Relaxed structures: Mg3Ti on amorphous Al2O3

The learned potential PET-MAD made the oxide and the electrode by melting and quenching. DFT then relaxed the atoms toward forces of 0.1 eV/Å.

A periodic stack of oxide and electrode (Al58Mg41O87Ti14), relaxed in r2SCAN:
200
Lattice="10.5 0 0 0 10.5 0 0 0 26.8806" pbc="T T T"
O 7.394 8.467 0.112
Al 9.726 3.378 0.444
O 1.701 5.927 0.548
O 6.756 5.728 0.721
Al 0.066 6.378 0.736
O 1.012 3.224 1.129
O 4.121 1.723 1.188
O 3.929 4.602 1.212
O 8.935 1.941 1.251
O 6.372 3.241 1.408
O 9.668 4.95 1.4
O 2.313 9.599 1.372
O 6.53 0.246 1.486
Al 4.752 10.425 1.465
Al 9.783 0.394 1.628
Al 7.261 1.791 1.808
Al 7.103 9.036 1.81
O 0.105 7.758 1.909
O 5.325 8.633 1.936
Al 4.697 3.183 2.01
Al 2.612 5.524 1.961
O 0.695 1.044 2.367
Al 1.67 8.363 2.439
Al 6.832 5.898 2.493
O 8.787 9.656 2.451
O 2.912 7.159 2.67
O 7.627 7.485 2.693
Al 2.282 0.368 2.885
Al 1.143 2.857 2.873
O 4.051 0.053 3.134
Al 9.419 4.697 3.158
Al 4.556 7.633 3.181
Al 9.273 7.96 3.171
O 1.929 4.649 3.361
O 7.697 4.606 3.37
O 5.311 6.045 3.38
O 7.396 1.892 3.525
O 2.437 1.985 3.7
O 5.138 3.387 3.715
O 9.768 6.255 3.754
O 1.475 9.493 3.817
O 10.201 3.282 3.892
Al 6.925 3.382 4.469
O 4.543 8.507 4.71
Al 4.777 10.265 4.735
Al 4.687 4.768 4.802
Al 7.841 0.881 4.911
O 9.752 8.366 4.904
O 9.629 0.615 5.028
O 6.428 10.473 5.138
Al 2.129 5.113 5.165
Al 0.298 9.761 5.173
O 3.581 6.145 5.335
Al 2.73 2.137 5.43
Al 9.863 6.657 5.447
Al 9.968 2.37 5.521
O 3.273 3.787 5.595
O 6.199 4.518 5.686
O 3.569 0.591 5.818
O 8.108 2.511 5.757
O 0.741 5.724 6.005
O 1.128 2.226 6.166
Al 4.368 7.506 6.162
O 8.593 5.968 6.383
O 1.149 9.752 6.677
O 5.911 7.04 6.808
Al 6.938 5.593 6.922
Al 2.839 10.122 7.24
O 3.552 8.486 7.335
Mg 9.852 4.962 7.565
Mg 8.309 2.216 8.205
Mg 0.946 2.37 8.231
Mg 6.387 7.897 8.531
Mg 0.274 9.74 8.476
Mg 5.533 0.636 8.786
Mg 3.421 8.198 9.365
Mg 1.196 5.983 9.622
Mg 6.753 4.673 9.69
Mg 8.16 9.8 9.883
Mg 2.69 0.536 10.166
Mg 8.85 6.774 10.212
Ti 9.724 3.831 10.328
Ti 10.319 1.207 10.702
Mg 4.849 2.715 10.861
Ti 7.735 2.141 11.136
Mg 0.519 8.634 11.296
Mg 1.885 3.201 11.433
Mg 5.747 10.371 11.574
Mg 3.199 5.965 11.665
Mg 5.974 7.176 11.743
Ti 0.177 5.457 12.322
Ti 7.986 4.674 12.466
Mg 3.355 9.053 12.585
Mg 8.671 10.324 12.649
Ti 5.309 4.489 13.045
Ti 9.671 2.741 13.069
Ti 8.576 7.309 13.059
Mg 3.898 1.711 13.426
Mg 1.018 0.44 13.643
Ti 6.785 2.174 13.63
Mg 1.099 7.637 14.087
Mg 6.354 9.241 14.207
Mg 2.236 4.322 14.305
Mg 4.128 6.699 14.417
Ti 9.626 5.356 14.63
Ti 6.94 5.868 15.008
Ti 8.654 0.795 15.3
Ti 4.944 3.818 15.607
Mg 3.524 9.305 15.577
Ti 7.775 3.375 15.7
Mg 9.055 8.176 15.682
Mg 2.831 1.561 16.047
Mg 0.152 2.882 16.053
Mg 5.862 1.111 16.307
Mg 1.389 6.188 16.733
Mg 0.57 10.243 16.776
Mg 6.398 8.479 16.996
Mg 4.368 6.261 17.275
Mg 8.983 5.464 17.422
Mg 3.022 3.671 17.975
Mg 8.472 1.889 18.17
Mg 6.376 4.177 18.326
Mg 2.595 8.54 18.351
Mg 9.829 8.122 18.612
O 2.171 3.948 19.735
Al 2.539 5.724 19.889
O 8.055 1.964 20.11
Al 8.727 4.942 20.099
O 3.495 8.603 20.063
O 6.868 4.828 20.261
O 6.591 9.911 20.388
O 9.316 8.339 20.556
O 10.005 3.694 20.745
Al 5.06 9.036 20.663
O 1.486 6.982 20.841
O 6.085 7.525 20.765
Al 7.614 8.506 20.914
O 0.446 1.41 21.041
Al 1.392 3.071 21.035
Al 6.935 1.018 21.069
O 3.892 5.599 21.124
Al 5.662 5.812 21.072
Al 9.333 2.041 21.402
Al 10.359 7.26 21.528
O 9.305 5.848 21.625
Al 2.739 8.203 21.637
O 5.545 1.634 21.833
O 2.564 1.899 22.049
O 8.367 0.605 22.15
O 1.532 9.349 22.249
O 4.347 9.498 22.203
Al 1.358 0.622 22.308
O 1.498 4.452 22.354
Al 10.195 4.523 22.506
Al 4.158 2.109 22.733
O 7.554 8.521 22.703
Al 3.047 5.265 22.913
O 6.061 5.843 22.862
O 9.692 2.866 22.987
O 3.067 7.146 23.01
O 4.307 3.832 23.134
O 10.483 7.452 23.344
Al 8.196 10.045 23.534
Al 6.476 7.413 23.565
Al 5.853 4.347 23.816
Al 4.96 9.994 23.772
O 0.601 0.305 23.916
O 7.185 3.204 23.879
Al 0.801 8.97 23.906
O 6.606 0.027 24.162
O 4.192 1.068 24.245
O 9.607 5.01 24.177
O 5.124 8.28 24.342
Al 9 3.307 24.571
Al 9.306 6.678 24.554
O 9.288 9.165 24.627
Al 6.976 1.647 24.738
O 3.037 5.575 24.755
Al 3.526 7.344 24.786
O 8.696 1.324 24.906
O 7.478 6.87 24.923
O 2.167 8.685 25.183
Al 10.374 0.894 25.449
O 5.569 4.672 25.534
O 0.071 2.76 25.753
O 3.272 3.149 25.976
Al 4.335 1.634 26.106
O 6.025 2.153 26.07
O 1.649 0.882 26.228
O 8.354 3.785 26.235
Al 3.878 4.985 26.204
O 9.818 7.172 26.225
O 4.519 6.856 26.32
Al 9 8.785 26.319
Al 6.334 7.026 26.439
Al 1.716 2.623 26.515
Al 2.515 9.874 26.506
O 4.226 10.313 26.558
Al 6.694 4.021 26.738
O 9.902 10.216 26.866

A periodic stack of oxide and electrode (Al58Mg41O87Ti14), relaxed in r2SCAN:
200
Lattice="10.5 0 0 0 10.5 0 0 0 27.2884" pbc="T T T"
Al 3.137 6.233 0.021
O 6.482 3.57 0.21
Al 0.635 0.846 0.366
Al 6.078 1.888 0.446
O 3.812 4.463 0.373
O 9.303 4.821 0.358
O 6.588 6.032 0.395
O 4.315 1.597 0.483
O 1.968 10.148 0.672
Al 3.793 10.37 0.736
Al 3.149 2.898 0.767
O 1.407 6.214 0.839
Al 1.32 8.155 0.854
Al 7.611 4.726 0.999
Al 6.029 7.682 0.955
O 10.008 8.395 1.078
O 4.326 7.049 1.254
Al 0.003 5.451 1.533
O 5.15 9.629 1.606
O 0.088 1.43 2.001
O 6.479 1.504 2.145
O 8.228 9.991 2.32
O 2.807 2.694 2.487
O 6.956 7.775 2.465
O 2.181 8.147 2.464
O 9.41 6.435 2.615
Al 6.476 10.207 2.626
O 0.612 4.23 2.676
O 7.758 4.212 2.704
Al 8.877 8.278 2.781
Al 3.607 7.092 2.882
Al 9.435 0.556 3.097
Al 1.096 2.515 3.078
Al 6.93 2.736 3.337
O 3.066 5.477 3.305
Al 3.625 3.833 3.655
O 10.268 9.513 3.655
Al 8.568 5.452 3.864
Al 1.208 8.522 3.853
O 8.373 1.783 4.028
Al 1.271 5.2 4.143
O 5.277 3.186 4.165
Al 6.478 7.692 4.2
O 4.519 7.718 4.333
O 6.292 9.657 4.307
O 0.934 1.526 4.558
O 8.311 7.939 4.551
O 6.984 5.839 4.7
O 1.235 6.936 4.671
O 2.215 3.767 4.814
O 10.014 4.982 4.832
O 2.074 9.467 5.013
Al 3.552 8.648 5.652
Al 8.347 1.934 5.85
Al 0.55 10.408 5.771
Al 1.862 2.36 5.95
Al 5.258 2.768 5.972
Al 6.2 10.214 5.984
O 6.565 1.494 6.061
O 8.375 3.702 6.304
Al 8.621 8.1 6.299
O 9.572 0.829 6.388
O 3.669 2.13 6.382
Al 7.168 5.127 6.353
O 10.37 8.63 6.407
O 4.486 9.956 6.387
Al 1.095 7.296 6.469
Al 10.032 4.507 6.561
O 5.711 4.243 6.827
O 1.662 0.739 6.945
O 2.758 7.694 6.914
O 7.397 9.268 6.876
O 0.692 3.217 7.021
O 8.187 6.454 7.04
O 0.571 5.812 7.191
Al 3.434 0.618 7.527
Mg 0.032 1.5 8.166
Mg 1.595 4.593 8.485
Mg 4.882 4.518 8.667
Mg 7.574 9.783 8.847
Mg 3.217 7.359 8.877
Mg 8.407 6.163 9.079
Mg 7.029 2.151 9.798
Mg 1.289 9.605 10.047
Mg 4.317 10.42 10.12
Mg 9.727 3.611 10.421
Mg 2.268 2.39 10.624
Mg 5.651 7.593 10.732
Mg 0.626 6.285 10.829
Ti 3.418 5.234 11.024
Mg 8.818 8.347 11.063
Mg 6.489 4.816 11.345
Ti 9.819 0.753 11.365
Ti 6.971 0.014 11.631
Ti 2.853 7.904 11.769
Ti 5.081 2.186 12.157
Ti 7.931 2.323 12.517
Ti 2.106 0.348 12.717
Ti 0.493 2.72 12.988
Mg 0.271 8.464 13.111
Mg 4.809 9.615 13.104
Mg 9.12 5.143 13.175
Ti 3.287 3.175 13.365
Mg 7.243 7.537 13.396
Mg 1.613 5.585 13.518
Mg 4.507 6.281 13.711
Ti 8.55 10.334 13.809
Mg 6.433 4.088 14.181
Ti 6.488 1.276 14.619
Mg 2.67 8.532 14.812
Ti 9.104 2.36 14.909
Mg 3.61 0.88 15.15
Mg 0.56 0.268 15.264
Ti 1.501 3.127 15.42
Mg 6 9.011 15.725
Mg 9.213 8.017 15.774
Mg 9.797 4.997 16.22
Mg 4.345 3.533 16.264
Mg 6.733 6.077 16.27
Mg 2.289 5.958 16.425
Ti 8.286 0.248 16.676
Mg 7.253 3.046 17.126
Mg 10.181 2.2 17.511
Mg 5.505 0.727 17.599
Mg 2.504 1.272 17.794
Mg 3.545 8.797 17.903
Mg 0.167 9.446 18.116
Mg 7.464 8.369 18.406
Mg 1.72 3.911 19.003
Mg 4.839 3.161 19.309
Mg 7.747 0.827 19.761
Al 0.211 1.072 19.904
O 3.686 8.602 19.922
O 6.818 7.534 20.145
O 1.816 5.389 20.345
O 0.707 9.616 20.254
O 0.503 2.787 20.364
O 6.306 3.339 20.715
Al 5.142 7.908 20.692
Al 2.314 9.165 20.894
O 9.713 7.321 21.029
O 9.391 0.577 21.11
O 4.737 6.174 21.077
Al 0.681 6.362 21.212
Al 3.275 4.939 21.314
Al 5.923 4.908 21.43
Al 7.961 7.192 21.44
Al 9.791 9.27 21.449
O 1.853 7.64 21.752
O 7.122 0.906 21.869
Al 0.783 3.284 21.998
O 5.432 9.145 21.951
O 2.516 3.453 22.227
O 8.17 8.763 22.244
Al 6.182 2.387 22.259
O 7.314 5.724 22.313
O 2.653 10.314 22.257
O 0.25 5.012 22.424
Al 8.797 1.502 22.695
O 5.117 3.98 22.835
O 4.761 1.389 22.911
Al 6.994 9.906 22.884
O 0.08 1.929 22.977
O 0.124 9.568 22.984
O 7.735 3.02 23.108
Al 4.344 10.03 23.054
O 3.295 5.786 23.174
Al 3.593 2.622 23.348
Al 2.531 7.314 23.337
Al 1.29 0.418 23.431
Al 7.544 4.653 23.83
O 3.478 8.617 24.034
O 8.352 0.43 24.079
Al 0.192 5.504 24.103
O 2.295 1.656 24.246
O 0.942 7.097 24.192
Al 4.456 5.052 24.331
O 5.863 9.843 24.256
Al 0.1 8.687 24.517
O 9.03 5.184 24.675
O 3.589 3.581 24.907
O 6.194 4.843 24.988
O 1.352 9.873 25.061
O 0.804 4.3 25.308
Al 1.995 2.96 25.408
O 9.328 8.279 25.542
Al 2.851 9.101 25.617
Al 8.471 1.052 25.728
O 9.038 2.617 25.93
O 4.235 6.053 25.87
Al 9.633 4.159 26.03
Al 6.009 9.823 25.981
O 4.27 9.806 26.398
O 6.81 0.86 26.487
Al 5.482 4.96 26.707
O 2.374 7.845 26.719
O 9.592 0.179 26.887
O 7.012 8.73 27.041
O 1.701 2.313 27.074
Al 8.915 8.957 27.05

A periodic stack of oxide and electrode (Al58Mg41O87Ti14), relaxed in r2SCAN:
200
Lattice="10.5 0 0 0 10.5 0 0 0 27.26" pbc="T T T"
O 4.317 4.895 0.139
O 4.908 1.916 0.158
O 0.023 6.947 0.159
O 6.209 9.866 0.232
O 7.111 3.598 0.326
Al 6.153 8.167 0.469
O 0.703 1.165 0.635
Al 0.995 2.925 0.64
Al 5.436 3.592 0.63
O 7.849 7.66 0.885
Al 2.764 4.859 1.027
Al 6.013 0.777 1.137
O 0.742 9.117 1.25
Al 8.252 2.976 1.435
O 9.992 3.475 1.418
O 4.756 7.82 1.435
O 2.55 3.156 1.606
O 7.695 1.28 1.79
Al 0.605 7.424 1.914
O 1.968 6.148 1.956
Al 1.008 0.132 2.109
O 5.199 3.549 2.437
O 9.612 6.44 2.543
O 5.009 0.86 2.606
Al 3.678 2.226 2.689
Al 7.996 7.242 2.745
O 2.588 0.507 2.752
Al 9.814 4.686 2.789
O 6.452 6.268 2.824
O 8.134 4.021 2.916
Al 8.384 0.196 3.043
Al 4.889 7.157 3.001
O 10.157 0.279 3.223
O 7.802 9.008 3.22
Al 6.46 4.536 3.323
Al 4.017 10.193 3.509
O 0.824 4.537 3.722
O 3.904 5.902 3.788
Al 2.023 6.037 3.786
O 1.142 7.637 3.841
O 4.582 8.578 4.098
O 3.051 2.792 4.315
O 8.159 0.641 4.741
Al 1.376 3.23 4.834
O 8.028 7.023 4.784
O 3.972 0.399 5.089
Al 10.092 0.426 5.126
O 10.479 2.184 5.098
O 6.598 4.669 5.052
Al 7.921 8.772 5.053
Al 0.645 8.367 5.448
O 9.583 9.161 5.393
O 2.237 5.726 5.534
Al 3.997 5.551 5.604
O 5.858 2.133 5.72
Al 4.123 2.175 5.679
O 1.295 10.061 5.721
Al 7.925 5.637 5.859
Al 4.921 8.56 5.943
O 9.57 4.97 6.072
O 6.585 9.122 6.141
Al 7.342 1.258 6.211
Al 2.85 0.032 6.423
O 4.354 4.012 6.446
O 4.846 6.851 6.381
O 8.007 2.905 6.626
O 1.188 3.749 6.556
Al 6.295 3.704 6.603
Al 0.734 5.524 6.565
Al 9.828 3.1 6.696
O 0.701 7.289 6.843
O 3.007 1.679 6.984
O 3.807 9.259 7.143
O 7.026 5.302 7.415
Mg 2.711 3.407 7.845
Mg 7.027 9.818 8.147
Mg 0.115 0.411 8.202
Mg 5.612 6.523 8.233
Ti 8.322 1.848 8.692
Mg 1.517 7.074 8.736
Mg 7.955 4.897 9.219
Mg 4.039 9.365 9.205
Mg 5.602 2.049 9.436
Mg 9.182 8.443 9.643
Mg 10.46 3.331 9.679
Mg 2.218 1.342 10.498
Mg 2.643 4.361 10.618
Mg 1.396 9.018 10.811
Ti 9.733 0.646 10.868
Mg 6.65 7.657 10.989
Ti 7.12 0.033 11.315
Mg 3.617 7.071 11.261
Mg 5.639 4.914 11.475
Ti 7.912 2.699 11.628
Mg 0.048 5.998 11.624
Mg 4.518 2.253 12.054
Ti 9.388 8.733 12.44
Mg 0.389 2.878 12.731
Mg 4.262 9.686 12.674
Mg 1.172 0.058 13.284
Ti 8.808 0.632 13.331
Mg 2.868 4.749 13.539
Mg 7.883 6.046 13.558
Mg 1.682 7.64 13.569
Ti 7.016 8.901 13.829
Ti 6.315 1.033 13.925
Mg 5.694 3.907 14.246
Mg 3.413 1.659 14.7
Mg 0.011 5.143 14.725
Mg 4.787 6.91 14.657
Mg 8.343 2.975 14.967
Ti 9.567 8.08 15.06
Mg 0.37 1.655 15.904
Ti 5.119 9.799 15.887
Mg 1.822 9.499 16.05
Ti 7.805 10.461 15.956
Mg 1.937 6.584 16.388
Ti 6.002 1.887 16.571
Mg 3.902 4.275 16.598
Ti 7.158 7.944 16.611
Mg 6.894 4.91 16.889
Mg 9.664 6.107 17.591
Mg 3.345 1.254 17.659
Mg 9.507 9.187 17.827
Mg 4.576 7.328 17.939
Mg 8.626 2.083 18.129
Ti 6.344 10.023 18.234
Mg 1.424 4.115 18.338
Mg 7.515 6.934 19.481
O 3.886 7.344 19.926
O 9.057 2.502 20.146
O 5.648 9.883 20.194
O 2.111 4.64 20.261
Al 2.602 6.301 20.529
O 1.097 7.303 20.547
O 7.406 5.202 20.681
Al 9.903 6.48 20.741
Al 7.74 3.441 20.753
Al 4.414 8.776 20.831
O 1.155 1.922 20.926
O 2.866 9.777 20.924
O 6.27 2.353 20.97
O 8.709 7.81 21.123
O 0.014 10.078 21.068
Al 6.476 0.57 21.201
Al 9.929 1.382 21.245
Al 1.323 8.919 21.181
O 3.526 2.326 21.387
Al 2.022 3.382 21.439
O 8.187 0.345 21.451
Al 2.488 0.886 21.556
Al 9.028 9.353 21.841
Al 4.979 3.126 21.893
O 5.049 4.894 22.019
Al 6.811 5.211 22.329
O 2.781 6.278 22.363
O 4.814 8.162 22.459
O 7.697 3.671 22.645
O 10.185 6.004 22.566
O 5.678 0.254 22.752
O 1.229 8.464 22.895
O 10.052 2.026 22.976
Al 4.459 6.384 23.079
Al 1.252 6.723 23.129
O 1.889 0.539 23.19
O 2.016 3.446 23.259
O 6.367 6.339 23.578
O 9.442 9.604 23.576
O 4.975 2.832 23.69
Al 8.691 2.758 23.845
Al 5.16 9.33 23.915
Al 0.723 9.8 24.011
Al 5.904 1.379 24.116
Al 1.16 1.961 24.072
Al 9.656 5.628 24.313
Al 3.461 3.615 24.373
O 7.67 1.34 24.523
O 6.904 8.999 24.542
O 3.994 5.33 24.623
O 0.836 6.116 24.747
O 9.352 4.019 24.81
Al 6.997 7.258 24.908
O 4.091 8.218 24.874
Al 8.336 10.107 24.886
O 4.854 0.349 25.049
O 0.394 0.783 25.193
O 8.672 6.867 25.306
O 2.777 2.357 25.433
O 1.164 8.89 25.5
Al 2.836 8.662 26.02
Al 4.34 6.245 26.137
Al 3.771 1.077 26.24
O 5.946 7 26.316
Al 1.2 6.136 26.436
O 9.231 9.535 26.368
O 2.77 6.951 26.656
Al 0.612 10.234 26.69
O 2.787 10.248 26.801
Al 9.095 7.803 26.869
O 1.482 4.496 27.063

A periodic stack of oxide and electrode (Al58Mg41O87Ti14), relaxed in r2SCAN:
200
Lattice="10.5 0 0 0 10.5 0 0 0 28.1363" pbc="T T T"
O 7.99 10.016 0.012
O 4.641 3.083 0.121
Al 3.768 1.561 0.219
O 5.741 7.789 0.353
Al 9.405 5.616 0.463
Al 2.152 5.907 0.548
O 5.138 0.272 0.575
Al 9.862 10.003 0.565
Al 4.55 9.102 0.686
Al 6.186 3.535 0.785
O 8.828 3.915 0.757
O 1.204 9.909 0.93
Al 6.837 0.405 0.978
O 9.879 1.188 1.046
O 8.255 6.729 0.985
O 7.173 2.107 1.085
O 0.496 5.485 1.141
O 2.481 7.518 1.31
Al 1.26 1.224 1.527
Al 6.638 6.663 1.47
O 5.783 5.07 1.718
Al 8.928 2.457 1.865
O 9.595 8.983 1.985
O 3.135 1.63 2.084
O 2.645 4.905 2.161
O 0.481 2.828 2.508
O 4.165 9.228 2.453
Al 0.931 4.562 2.635
O 6.934 10.031 2.568
Al 4.279 5.066 2.771
Al 3.037 7.916 2.888
Al 8.146 8.732 2.948
O 6.929 7.433 3.064
O 0.895 0.434 3.292
Al 0.28 9.291 3.307
O 4.28 6.738 3.369
O 8.238 2.256 3.461
Al 5.378 10.028 3.505
Al 3.794 2.259 3.61
O 1.607 8.202 3.89
O 5.263 1.231 3.982
O 4.63 3.837 3.984
Al 0.767 1.99 4.096
O 0.117 4.893 4.107
Al 5.691 7.26 4.318
O 9.298 8.84 4.333
Al 6.984 1.804 4.577
O 2.338 2.724 4.623
O 5.467 8.905 4.852
O 6.077 5.852 5.235
O 2.448 5.892 5.418
O 10.352 1.687 5.522
O 7.504 0.389 5.561
Al 1.665 7.41 5.567
Al 2.455 4.2 5.824
Al 5.397 4.236 5.751
Al 10.229 5.172 5.767
O 6.68 2.999 5.852
O 10.48 6.951 6.024
Al 9.284 8.246 6.002
Al 9.05 0.72 6.265
O 7.679 7.743 6.445
O 8.63 4.909 6.493
Al 7.253 6.054 6.595
O 2.111 8.762 6.601
Mg 6.377 9.442 6.589
O 0.846 4 6.656
O 3.938 3.966 6.703
O 9.854 9.719 6.792
Al 0.272 2.4 7.159
Al 7.627 3.527 7.441
O 8.98 2.079 7.49
O 6.279 4.883 7.488
Al 0.997 9.754 7.642
O 1.155 1.055 7.84
Mg 3.596 8.522 8.009
Mg 4.573 4.621 8.554
Mg 8.61 1.864 9.577
Mg 6.001 9.591 9.722
Mg 1.078 0.97 9.861
Mg 1.142 8.236 9.99
Mg 5.715 2.041 10.486
Mg 7.845 4.531 10.494
Mg 1.213 4.979 10.718
Mg 4.111 7.255 10.739
Mg 8.539 7.747 11.076
Mg 2.742 2.413 11.678
Mg 4.686 4.532 11.702
Mg 7.781 0.426 12.091
Ti 10.18 2.591 12.216
Mg 3.034 9.806 12.258
Mg 0.03 10.065 12.296
Mg 1.075 7.333 12.724
Ti 9.428 5.279 12.85
Ti 6.651 6.347 12.898
Ti 5.853 8.956 12.924
Ti 7.588 3.223 13.276
Mg 5.019 1.597 13.51
Ti 4.001 7.083 13.645
Mg 2.006 4.594 13.684
Ti 8.464 8.234 13.957
Mg 1.723 1.551 14.295
Ti 5.188 4.579 14.474
Ti 9.22 0.917 14.567
Ti 9.766 3.428 14.896
Mg 0.883 9.116 14.984
Ti 6.954 10.453 14.992
Ti 7.822 5.382 15.058
Ti 6.111 7.729 15.306
Mg 3.936 9.682 15.366
Mg 0.104 6.296 15.456
Ti 7.055 2.794 15.868
Mg 3.128 6.419 16.188
Mg 4.237 2.205 16.501
Mg 1.664 3.804 16.634
Mg 8.758 8.634 16.851
Mg 1.344 0.71 17.056
Mg 5.712 5.2 17.155
Mg 8.911 1.34 17.427
Mg 9.017 4.418 17.709
Mg 6.152 10.495 17.734
Mg 1.239 8.123 17.942
Mg 4.515 8.032 18.269
Mg 6.395 2.793 18.886
Mg 3.562 4.236 18.98
Mg 0.624 2.528 19.223
Mg 3.518 0.572 19.399
Mg 6.893 6.239 19.609
O 8.818 5.929 19.735
Mg 10.026 10.183 19.734
Al 9.765 4.572 20.42
Al 9.866 7.259 20.414
O 0.383 8.708 20.879
O 3.154 4.195 20.956
O 0.5 5.788 20.999
O 3.062 1.15 21.249
O 0.702 2.484 21.297
O 9.127 0.49 21.489
Al 4.899 5.011 21.519
O 6.562 6.029 21.618
O 8.6 7.903 21.667
Al 2.415 2.763 21.848
O 8.728 3.812 21.812
Al 2.055 5.523 21.919
Al 9.602 2.137 21.965
O 3.743 6.22 22.255
Al 1.214 8.659 22.395
Al 9.002 9.508 22.438
O 2.883 9.191 22.539
Al 7.415 4.756 22.628
Al 7.145 7.448 22.717
Al 3.492 0.398 22.765
O 5.805 3.94 22.839
O 1.853 4.103 23.045
O 1.526 7.006 23.023
Al 3.72 7.701 23.298
O 5.489 7.974 23.294
O 3.555 2.238 23.403
O 7.545 9.253 23.439
O 0.032 9.485 23.419
O 9.584 2.102 23.746
O 7.808 6.088 23.838
Al 5.264 2.704 24.063
O 4.495 10.403 24.115
Al 5.975 9.452 24.201
O 6.674 1.734 24.485
Al 0.902 6.268 24.517
Al 2.721 3.771 24.576
O 10.145 5.017 24.577
Al 8.333 1.462 24.899
Al 10.314 3.298 24.867
O 3.312 8.018 25.049
O 2.366 5.474 25.106
O 10.262 7.523 25.087
Al 0.081 9.377 25.245
O 4.377 3.646 25.33
Al 8.88 6.357 25.316
O 1.439 2.751 25.396
O 8.927 10.36 25.44
O 1.59 10.256 25.645
Al 3.765 9.74 25.819
O 8.996 2.728 26.035
O 5.646 9.162 25.95
O 5.042 6.234 26.203
Al 3.193 6.581 26.232
O 7.753 7.623 26.194
Al 1.983 1.333 26.362
O 3.706 0.955 26.536
Al 6.033 7.574 26.656
Al 8.425 9.182 26.684
Al 4.793 4.455 26.881
O 9.09 5.401 26.851
Al 8.303 3.853 27.156
O 1.671 7.022 27.195
O 10.174 9.065 27.181
O 6.598 4.199 27.298
O 3.402 9.024 27.507
O 3.359 5.263 27.6
O 1.923 1.78 28.067
Al 1.752 8.566 28.056
